Relaxed surfaces of ZrOS (P4/nmm)

Miller indices refer to the conventional cell with roughly a = 3.6 Å, c = 6.4 Å. A slab's termination, or an adsorbate's site, needn't be the most stable one. Unless it was free, the lattice is the bulk crystal's, which may come from another functional.

A (001) slab (4 O, 4 S and 4 Zr atoms), relaxed in r2SCAN:
12
Lattice="3.6006 0 0 0 3.6006 0 0 0 26.1107" pbc="T T F"
S 2.7 2.7 7.389
Zr 0.9 0.9 8.626
O 2.7 0.9 9.869
O 0.9 2.7 9.869
Zr 2.7 2.7 11.114
S 0.9 0.9 12.235
S 2.7 2.7 13.875
Zr 0.9 0.9 14.997
O 2.7 0.9 16.241
O 0.9 2.7 16.241
Zr 2.7 2.7 17.484
S 0.9 0.9 18.721
